Relaxed surfaces of NbO (Pm-3m)

Miller indices refer to the conventional cell with roughly a = 4.2 Å. A slab's termination, or an adsorbate's site, needn't be the most stable one. Unless it was free, the lattice is the bulk crystal's, which may come from another functional.

A (100) slab with H added as an adsorbate (HNb12O12), relaxed in RPBE with the first 12 atoms held:
25
Lattice="4.2577 4.2577 0 -4.2577 4.2577 0 0 0 21.1666" pbc="T T F"
O 0 2.129 6.223
O -2.129 4.258 6.223
O 2.129 4.258 6.223
O 0 6.387 6.223
Nb -2.129 2.129 6.327
Nb 2.129 2.129 6.327
O 0 0 8.269
Nb 0 2.129 8.269
Nb -2.129 4.258 8.269
O 0 4.258 8.269
Nb 2.129 4.258 8.269
Nb 0 6.387 8.269
O -0.001 2.316 10.364
O -0.014 6.183 10.438
O 2.319 4.249 10.455
O -2.279 4.262 10.451
Nb -2.117 6.385 10.594
Nb 2.073 6.389 10.57
Nb -0.077 2.349 12.408
Nb -2.622 4.227 12.534
Nb 2.772 4.397 12.532
Nb 0 5.934 12.551
O -0.76 4.147 13.321
O 0.06 7.605 13.613
H 1.638 5.334 13.738

A (100) slab with H added as an adsorbate (HNb12O12), relaxed in RPBE with the first 12 atoms held:
25
Lattice="4.2577 4.2577 0 -4.2577 4.2577 0 0 0 21.1666" pbc="T T F"
O 0 2.129 6.223
O -2.129 4.258 6.223
O 2.129 4.258 6.223
O 0 6.387 6.223
Nb -2.129 2.129 6.327
Nb 2.129 2.129 6.327
O 0 0 8.269
Nb 0 2.129 8.269
Nb -2.129 4.258 8.269
O 0 4.258 8.269
Nb 2.129 4.258 8.269
Nb 0 6.387 8.269
O -0.002 2.333 10.368
O 0.015 6.175 10.423
O -2.324 4.274 10.465
O 2.29 4.27 10.469
Nb -2.067 6.39 10.576
Nb 2.11 6.388 10.585
Nb 0.074 2.421 12.413
Nb -2.803 4.374 12.512
Nb 0.072 6.008 12.543
H -1.946 2.038 12.631
Nb 2.673 4.254 12.567
O 0.712 4.181 13.301
O -0.043 7.617 13.692
